Relaxed structures from a DFT study of AlH2Br adsorbed on Al-terminated Al3Ti(110)

They can include metastable forms and reference structures, such as a clean host or a free molecule. Learned potentials proposed many of the starting structures, and made any amorphous part.

A slab (Al67BrH2Ti18), relaxed in rev-vdW-DF2 with the first 48 atoms held:
88
Lattice="10.842 0 0 -2.7105 12.9145 0 0 0 25" pbc="T T F"
Al 1.355 2.152 6
Al 4.066 2.152 6
Al 6.776 2.152 6
Al 9.487 2.152 6
Al -1.355 6.457 6
Al 1.355 6.457 6
Al 4.066 6.457 6
Al 6.776 6.457 6
Al -1.355 10.762 6
Al 1.355 10.762 6
Al 4.066 10.762 6
Al 6.776 10.762 6
Al 0 0 7.355
Ti 2.711 0 7.355
Al 5.421 0 7.355
Ti 8.132 0 7.355
Ti 0 4.305 7.355
Al 2.71 4.305 7.355
Ti 5.421 4.305 7.355
Al 8.132 4.305 7.355
Al 0 8.61 7.355
Ti 2.711 8.61 7.355
Al 5.421 8.61 7.355
Ti 8.131 8.61 7.355
Al 1.355 2.152 8.71
Al 4.066 2.152 8.71
Al 6.776 2.152 8.71
Al 9.487 2.152 8.71
Al -1.355 6.457 8.71
Al 1.355 6.457 8.71
Al 4.066 6.457 8.71
Al 6.776 6.457 8.71
Al -1.355 10.762 8.71
Al 1.355 10.762 8.71
Al 4.066 10.762 8.71
Al 6.776 10.762 8.71
Ti 0 0 10.066
Al 2.711 0 10.066
Ti 5.421 0 10.066
Al 8.132 0 10.066
Al 0 4.305 10.066
Ti 2.71 4.305 10.066
Al 5.421 4.305 10.066
Ti 8.132 4.305 10.066
Ti 0 8.61 10.066
Al 2.711 8.61 10.066
Ti 5.421 8.61 10.066
Al 8.131 8.61 10.066
Al 6.783 2.149 11.382
Al 9.493 2.146 11.405
Al 1.358 2.152 11.385
Al 4.072 2.161 11.429
Al 4.072 6.448 11.428
Al -1.35 6.464 11.407
Al 1.357 6.458 11.384
Al 6.783 6.461 11.385
Al -1.359 10.764 11.413
Al 1.351 10.763 11.413
Al 4.061 10.762 11.416
Al 6.772 10.759 11.412
Ti 5.457 4.305 12.71
Ti 2.703 0.018 12.796
Ti 8.131 0.003 12.784
Ti 0.008 4.305 12.77
Ti 2.704 8.593 12.795
Ti 8.131 8.606 12.784
Al 2.726 4.304 12.903
Al 8.161 4.307 12.91
Al 5.421 0.024 13.027
Al -0.005 8.623 12.966
Al 5.42 8.584 13.027
Al 8.125 12.902 12.965
Al 1.32 2.152 14.026
Al 6.797 2.187 14.011
Al 6.799 6.425 14.014
Al 1.319 6.458 14.026
Al 9.48 2.163 14.06
Al 9.48 6.448 14.064
Al -1.354 10.767 14.07
Al 1.359 10.762 14.069
Al 4.063 10.757 14.07
Al 6.77 10.763 14.067
Al 4.03 2.171 14.191
Al 4.031 6.436 14.189
Al 5.088 4.305 15.387
H 4.005 2.945 15.796
H 4.007 5.668 15.796
Br 6.603 4.296 17.149

A slab (Al67BrH2Ti18), relaxed in rev-vdW-DF2 with the first 48 atoms held:
88
Lattice="10.842 0 0 -2.7105 12.9145 0 0 0 25" pbc="T T F"
Al 1.355 2.152 6
Al 4.066 2.152 6
Al 6.776 2.152 6
Al 9.487 2.152 6
Al -1.355 6.457 6
Al 1.355 6.457 6
Al 4.066 6.457 6
Al 6.776 6.457 6
Al -1.355 10.762 6
Al 1.355 10.762 6
Al 4.066 10.762 6
Al 6.776 10.762 6
Al 0 0 7.355
Ti 2.711 0 7.355
Al 5.421 0 7.355
Ti 8.132 0 7.355
Ti 0 4.305 7.355
Al 2.71 4.305 7.355
Ti 5.421 4.305 7.355
Al 8.132 4.305 7.355
Al 0 8.61 7.355
Ti 2.711 8.61 7.355
Al 5.421 8.61 7.355
Ti 8.131 8.61 7.355
Al 1.355 2.152 8.71
Al 4.066 2.152 8.71
Al 6.776 2.152 8.71
Al 9.487 2.152 8.71
Al -1.355 6.457 8.71
Al 1.355 6.457 8.71
Al 4.066 6.457 8.71
Al 6.776 6.457 8.71
Al -1.355 10.762 8.71
Al 1.355 10.762 8.71
Al 4.066 10.762 8.71
Al 6.776 10.762 8.71
Ti 0 0 10.066
Al 2.711 0 10.066
Ti 5.421 0 10.066
Al 8.132 0 10.066
Al 0 4.305 10.066
Ti 2.71 4.305 10.066
Al 5.421 4.305 10.066
Ti 8.132 4.305 10.066
Ti 0 8.61 10.066
Al 2.711 8.61 10.066
Ti 5.421 8.61 10.066
Al 8.131 8.61 10.066
Al 1.354 2.154 11.41
Al 4.066 2.154 11.407
Al 6.776 2.156 11.39
Al 9.488 2.156 11.394
Al 1.357 6.454 11.41
Al 4.065 6.458 11.41
Al 6.776 6.457 11.411
Al 9.486 6.452 11.408
Al -1.351 10.756 11.386
Al 1.352 10.756 11.386
Al 4.062 10.769 11.412
Al 6.779 10.769 11.412
Ti 8.132 0.005 12.741
Ti 0.002 4.297 12.789
Ti 5.42 4.302 12.789
Ti 2.701 8.611 12.774
Ti 8.141 8.609 12.774
Ti 0 12.911 12.77
Al -2.702 12.888 12.931
Al 2.703 12.884 12.93
Al 2.712 4.304 12.975
Al 8.132 4.287 12.996
Al 0 8.586 12.954
Al 5.421 8.656 13.021
Al 6.765 2.12 14.032
Al 9.501 2.121 14.036
Al -1.324 10.753 14.025
Al 1.325 10.752 14.027
Al 1.357 2.143 14.064
Al 4.065 2.144 14.062
Al 1.359 6.46 14.065
Al 4.068 6.464 14.062
Al 6.777 6.462 14.063
Al 9.481 6.459 14.064
Al 3.992 10.731 14.154
Al 6.85 10.733 14.152
Al 5.423 12.55 15.411
H 4.212 11.278 15.802
H 6.632 11.275 15.8
Br 8.14 1.004 17.288

A slab (Al67BrH2Ti18), relaxed in rev-vdW-DF2 with the first 48 atoms held:
88
Lattice="10.842 0 0 -2.7105 12.9145 0 0 0 25" pbc="T T F"
Al 1.355 2.152 6
Al 4.066 2.152 6
Al 6.776 2.152 6
Al 9.487 2.152 6
Al -1.355 6.457 6
Al 1.355 6.457 6
Al 4.066 6.457 6
Al 6.776 6.457 6
Al -1.355 10.762 6
Al 1.355 10.762 6
Al 4.066 10.762 6
Al 6.776 10.762 6
Al 0 0 7.355
Ti 2.711 0 7.355
Al 5.421 0 7.355
Ti 8.132 0 7.355
Ti 0 4.305 7.355
Al 2.71 4.305 7.355
Ti 5.421 4.305 7.355
Al 8.132 4.305 7.355
Al 0 8.61 7.355
Ti 2.711 8.61 7.355
Al 5.421 8.61 7.355
Ti 8.131 8.61 7.355
Al 1.355 2.152 8.71
Al 4.066 2.152 8.71
Al 6.776 2.152 8.71
Al 9.487 2.152 8.71
Al -1.355 6.457 8.71
Al 1.355 6.457 8.71
Al 4.066 6.457 8.71
Al 6.776 6.457 8.71
Al -1.355 10.762 8.71
Al 1.355 10.762 8.71
Al 4.066 10.762 8.71
Al 6.776 10.762 8.71
Ti 0 0 10.066
Al 2.711 0 10.066
Ti 5.421 0 10.066
Al 8.132 0 10.066
Al 0 4.305 10.066
Ti 2.71 4.305 10.066
Al 5.421 4.305 10.066
Ti 8.132 4.305 10.066
Ti 0 8.61 10.066
Al 2.711 8.61 10.066
Ti 5.421 8.61 10.066
Al 8.131 8.61 10.066
Al 1.351 2.153 11.413
Al 4.061 2.151 11.416
Al 6.772 2.15 11.412
Al 9.484 2.154 11.413
Al -1.352 6.457 11.385
Al 1.361 6.466 11.429
Al 4.072 6.454 11.383
Al 6.782 6.451 11.405
Al -1.354 10.763 11.384
Al 1.361 10.753 11.428
Al 4.072 10.765 11.385
Al 6.781 10.769 11.407
Ti 2.747 8.61 12.709
Ti -0.007 4.323 12.796
Ti 5.42 4.307 12.784
Ti 8.14 8.61 12.77
Ti -0.006 12.897 12.796
Ti 5.42 12.911 12.785
Al 0.015 8.609 12.901
Al 5.451 8.611 12.91
Al 10.837 0.013 12.967
Al 2.71 4.329 13.027
Al 8.124 4.292 12.965
Al 2.709 12.889 13.027
Al 4.088 6.492 14.012
Al 9.452 6.457 14.026
Al 4.09 10.729 14.015
Al -1.389 10.762 14.026
Al 4.062 2.147 14.07
Al 1.359 2.151 14.069
Al 6.769 2.153 14.067
Al 9.487 2.158 14.07
Al 6.771 6.468 14.06
Al 6.771 10.754 14.064
Al 1.321 6.477 14.191
Al 1.323 10.74 14.188
Al 2.381 8.609 15.389
H 1.297 7.25 15.797
H 1.3 9.972 15.796
Br 3.897 8.606 17.149

A slab (Al67BrH2Ti18), relaxed in rev-vdW-DF2 with the first 48 atoms held:
88
Lattice="10.842 0 0 -2.7105 12.9145 0 0 0 25" pbc="T T F"
Al 1.355 2.152 6
Al 4.066 2.152 6
Al 6.776 2.152 6
Al 9.487 2.152 6
Al -1.355 6.457 6
Al 1.355 6.457 6
Al 4.066 6.457 6
Al 6.776 6.457 6
Al -1.355 10.762 6
Al 1.355 10.762 6
Al 4.066 10.762 6
Al 6.776 10.762 6
Al 0 0 7.355
Ti 2.711 0 7.355
Al 5.421 0 7.355
Ti 8.132 0 7.355
Ti 0 4.305 7.355
Al 2.71 4.305 7.355
Ti 5.421 4.305 7.355
Al 8.132 4.305 7.355
Al 0 8.61 7.355
Ti 2.711 8.61 7.355
Al 5.421 8.61 7.355
Ti 8.131 8.61 7.355
Al 1.355 2.152 8.71
Al 4.066 2.152 8.71
Al 6.776 2.152 8.71
Al 9.487 2.152 8.71
Al -1.355 6.457 8.71
Al 1.355 6.457 8.71
Al 4.066 6.457 8.71
Al 6.776 6.457 8.71
Al -1.355 10.762 8.71
Al 1.355 10.762 8.71
Al 4.066 10.762 8.71
Al 6.776 10.762 8.71
Ti 0 0 10.066
Al 2.711 0 10.066
Ti 5.421 0 10.066
Al 8.132 0 10.066
Al 0 4.305 10.066
Ti 2.71 4.305 10.066
Al 5.421 4.305 10.066
Ti 8.132 4.305 10.066
Ti 0 8.61 10.066
Al 2.711 8.61 10.066
Ti 5.421 8.61 10.066
Al 8.131 8.61 10.066
Al 1.362 2.14 11.437
Al 4.072 2.153 11.377
Al 6.781 2.156 11.405
Al 9.489 2.154 11.386
Al 1.352 6.458 11.412
Al 4.061 6.455 11.409
Al 6.773 6.459 11.411
Al 9.485 6.459 11.412
Al -1.351 10.767 11.421
Al 1.358 10.761 11.386
Al 4.069 10.759 11.408
Al 6.779 10.764 11.379
Ti 8.141 0 12.771
Ti -0.005 4.294 12.79
Ti 5.424 4.306 12.777
Ti 2.708 8.61 12.781
Ti 8.122 8.626 12.783
Ti 0.03 12.911 12.754
Al 0.015 0.004 12.934
Al 5.451 0.005 12.917
Al 2.707 4.28 13.012
Al 8.13 4.32 12.966
Al -0.005 8.643 13.005
Al 5.412 8.596 12.961
Al 4.119 2.158 13.997
Al 9.462 2.155 14.03
Al 1.382 10.792 14.011
Al 6.75 10.754 14.016
Al 6.786 2.148 14.059
Al -1.354 6.464 14.067
Al 1.349 6.455 14.065
Al 4.059 6.459 14.063
Al 6.779 6.464 14.068
Al 4.064 10.768 14.063
Al 1.328 2.146 14.201
Al -1.374 10.779 14.165
Al 2.627 0.202 15.503
H 1.451 1.55 15.832
H 3.739 0.564 16.602
Br -1.451 11.329 16.669
